Relaxed structures from a DFT study of the aqueous cleavage of the Si-O bond of Si(OCH3)2(CH2OC(O)(CH2CH2CH3))-OCH3 by acid hydrolysis with H3O⁺; 3 further explicit waters

They can include metastable forms and fragments. Learned potentials proposed many of the starting structures.

The reactants' complex (8 C, 27 H, 9 O and 1 Si atoms, charge +1, singlet), relaxed in B3LYP-D4 in a continuum of water:
45
pbc="F F F"
C 0.314 1.116 -3.098
C 1.159 -0.068 -3.567
C 2.302 -0.443 -2.603
C 1.783 -1.02 -1.315
O 1.338 -2.148 -1.183
O 1.816 -0.16 -0.288
C 1.333 -0.616 1.002
Si -0.48 -1.121 1.038
O -1.049 -0.35 2.38
C -2.368 -0.522 2.926
O -1.306 -0.571 -0.263
C -1.925 -1.309 -1.326
O -0.759 -2.723 1.136
C -0.183 -3.647 2.063
O -0.023 3.209 0.946
O 2.137 2.625 -0.321
O 0.074 1.997 3.198
O -1.966 2.082 -0.278
H -0.481 1.342 -3.826
H -0.168 0.912 -2.13
H 0.932 2.021 -2.979
H 1.616 0.163 -4.543
H 0.52 -0.953 -3.726
H 2.927 0.436 -2.389
H 2.932 -1.217 -3.064
H 1.966 -1.45 1.344
H 1.505 0.235 1.672
H -2.445 0.106 3.823
H -2.535 -1.574 3.201
H -3.13 -0.209 2.195
H -2.757 -1.913 -0.936
H -1.192 -1.963 -1.818
H -2.309 -0.583 -2.054
H -0.389 -3.342 3.102
H -0.632 -4.633 1.883
H 0.907 -3.715 1.917
H 2.133 1.647 -0.396
H 0.017 2.758 1.871
H -0.799 2.77 0.428
H 0.849 2.991 0.453
H 2.933 2.841 0.19
H -0.502 2.394 3.87
H -0.331 1.122 2.98
H -1.756 1.117 -0.308
H -2.01 2.363 -1.206

The products' complex (8 C, 27 H, 9 O and 1 Si atoms, charge +1, singlet), relaxed in B3LYP-D4 in a continuum of water:
45
pbc="F F F"
C 2.42 4.312 -0.571
C 2.979 2.945 -0.178
C 2.131 1.775 -0.677
C 0.791 1.651 -0.007
O 0.519 2.062 1.109
O -0.1 0.987 -0.758
C -1.388 0.651 -0.177
Si -1.296 -0.784 1.045
O -1.964 -2.078 0.284
C -2.129 -3.387 0.858
O 0.275 -1.161 1.367
C 1.021 -0.935 2.573
O -1.614 -2.243 -2.408
C -2.703 -1.698 -3.163
O -2.125 -0.473 2.41
O -1.292 1.926 3.286
O 1.855 -2.166 -0.61
O 0.579 -1.044 -2.484
H 3.067 5.125 -0.205
H 1.413 4.473 -0.153
H 2.346 4.408 -1.667
H 3.085 2.876 0.917
H 3.993 2.824 -0.594
H 2.637 0.813 -0.475
H 1.978 1.816 -1.766
H -2.022 0.393 -1.034
H -1.812 1.544 0.302
H -2.809 -3.342 1.721
H -2.562 -4.037 0.087
H -1.156 -3.793 1.175
H 1.362 0.11 2.615
H 0.406 -1.157 3.457
H 1.892 -1.604 2.558
H -2.444 -1.779 -4.227
H -3.622 -2.271 -2.969
H -2.87 -0.64 -2.908
H -1.901 0.387 2.86
H -0.764 1.895 4.099
H -0.353 -1.542 -2.51
H -0.645 2.086 2.569
H -1.819 -2.2 -1.442
H 1.798 -3.134 -0.622
H 1.297 -1.872 0.152
H 1.147 -1.55 -1.771
H 0.396 -0.168 -2.065

An intermediate (8 C, 27 H, 9 O and 1 Si atoms, charge +1, singlet), relaxed in B3LYP-D4 in a continuum of water:
45
pbc="F F F"
C -2.366 1.95 -1.631
C -2.814 0.605 -2.2
C -1.813 -0.012 -3.198
C -0.485 -0.314 -2.558
O 0.534 0.345 -2.731
O -0.544 -1.368 -1.752
C 0.616 -1.732 -0.964
Si 0.805 -0.708 0.628
O -1.077 -0.86 0.937
C -1.89 -2.044 0.972
O 1.181 -1.458 2.045
C 0.439 -1.49 3.259
O 0.506 0.907 0.627
C 1.399 2.012 0.595
O -2.522 1.11 1.79
O 3.232 0.321 -2.058
O 2.63 -0.585 0.313
O 4.235 0.226 2.208
H -3.145 2.377 -0.979
H -1.446 1.851 -1.034
H -2.168 2.677 -2.436
H -3.773 0.723 -2.73
H -2.998 -0.11 -1.381
H -2.225 -0.951 -3.598
H -1.634 0.678 -4.035
H 1.509 -1.687 -1.599
H 0.455 -2.786 -0.701
H -1.235 -2.922 0.938
H -2.566 -2.051 0.106
H -2.467 -2.056 1.906
H -0.334 -2.272 3.232
H 1.139 -1.716 4.076
H -0.042 -0.521 3.464
H 1.983 2.027 -0.337
H 2.092 1.992 1.45
H 0.797 2.93 0.649
H -2.222 1.425 2.657
H -2.446 1.88 1.204
H -1.588 -0.046 1.254
H 3.543 1.239 -2.056
H 2.306 0.362 -2.388
H 2.945 -0.205 -0.571
H 3.238 -0.271 1.055
H 3.852 0.982 2.683
H 4.369 -0.453 2.89

An intermediate (8 C, 27 H, 9 O and 1 Si atoms, charge +1, singlet), relaxed in B3LYP-D4 in a continuum of water:
45
pbc="F F F"
C 2.429 1.094 -2.214
C 1.243 1.788 -2.881
C 0.662 2.954 -2.057
C 0.116 2.497 -0.731
O 0.665 2.689 0.348
O -1.024 1.829 -0.859
C -1.633 1.223 0.307
Si -0.866 -0.451 0.786
O -1.845 -1.712 1.192
C -1.976 -2.981 0.561
O 0.759 -0.684 0.71
C 1.735 -0.712 1.742
O -0.827 -0.945 -1.061
C -1.892 -0.919 -2.024
O -0.925 0.048 2.572
O 0.219 2.339 3.069
O -0.564 -1.74 4.44
O 1.177 -2.266 -2.031
H 2.846 0.314 -2.872
H 2.135 0.611 -1.268
H 3.236 1.81 -1.989
H 0.444 1.057 -3.089
H 1.549 2.198 -3.857
H -0.155 3.431 -2.619
H 1.439 3.706 -1.86
H -2.685 1.073 0.026
H -1.619 1.943 1.133
H -2.668 -2.931 -0.293
H -1.004 -3.359 0.209
H -2.381 -3.685 1.302
H 1.8 0.256 2.26
H 1.512 -1.497 2.482
H 2.707 -0.931 1.277
H -2.831 -0.692 -1.506
H -1.687 -0.147 -2.778
H -1.97 -1.905 -2.5
H -0.791 -0.655 3.283
H -0.465 0.907 2.85
H -0.016 -1.436 -1.415
H 0.421 2.557 2.131
H 1.082 2.258 3.504
H 0.09 -2.4 4.159
H -1.368 -2.251 4.627
H 1.953 -1.694 -2.143
H 0.975 -2.59 -2.924

A reactant or product on its own (8 C, 18 H, 5 O and 1 Si atoms, singlet), relaxed in B3LYP-D4 in a continuum of water:
32
pbc="F F F"
C 0.478 -1.51 2.478
C -0.834 -2.207 2.12
C -0.748 -3.051 0.838
C -0.37 -2.247 -0.38
O 0.62 -2.438 -1.067
O -1.254 -1.277 -0.634
C -1.018 -0.358 -1.732
Si -0.227 1.219 -1.094
O -1.171 1.971 0.004
C -1.232 1.786 1.42
O 1.2 0.933 -0.346
C 2.408 0.461 -0.946
O -0.083 2.164 -2.416
C 0.464 3.486 -2.463
H 1.292 -2.241 2.613
H 0.378 -0.937 3.413
H 0.788 -0.805 1.69
H -1.141 -2.877 2.94
H -1.639 -1.462 2.012
H -0.002 -3.851 0.947
H -1.725 -3.52 0.636
H -0.415 -0.844 -2.511
H -2.01 -0.139 -2.153
H -0.229 1.848 1.868
H -1.675 0.809 1.666
H -1.864 2.582 1.84
H 2.982 -0.087 -0.186
H 3.007 1.313 -1.307
H 2.205 -0.216 -1.791
H -0.146 4.181 -1.864
H 0.464 3.818 -3.51
H 1.498 3.495 -2.083

A reactant or product on its own (7 C, 16 H, 5 O and 1 Si atoms, singlet), relaxed in B3LYP-D4 in a continuum of water:
29
pbc="F F F"
C 0.432 -1.694 -2.664
C -0.252 -2.861 -1.952
C -1.372 -2.419 -1.002
C -0.872 -1.619 0.172
O 0.151 -1.861 0.796
O -1.67 -0.601 0.492
C -1.307 0.212 1.637
Si 0.399 1.001 1.508
O 1.598 0.205 2.296
O 0.234 2.455 2.239
C 1.272 3.41 2.474
O 0.858 1.152 -0.059
C 0.153 1.875 -1.072
H -0.294 -1.11 -3.255
H 0.906 -1.006 -1.946
H 1.215 -2.053 -3.35
H -0.692 -3.548 -2.693
H 0.491 -3.449 -1.388
H -2.14 -1.837 -1.531
H -1.874 -3.303 -0.571
H -2.082 0.989 1.679
H -1.386 -0.397 2.552
H 1.696 -0.73 2.056
H 0.818 4.308 2.913
H 2.022 3.008 3.173
H 1.772 3.685 1.531
H -0.86 1.466 -1.215
H 0.711 1.777 -2.012
H 0.076 2.943 -0.809
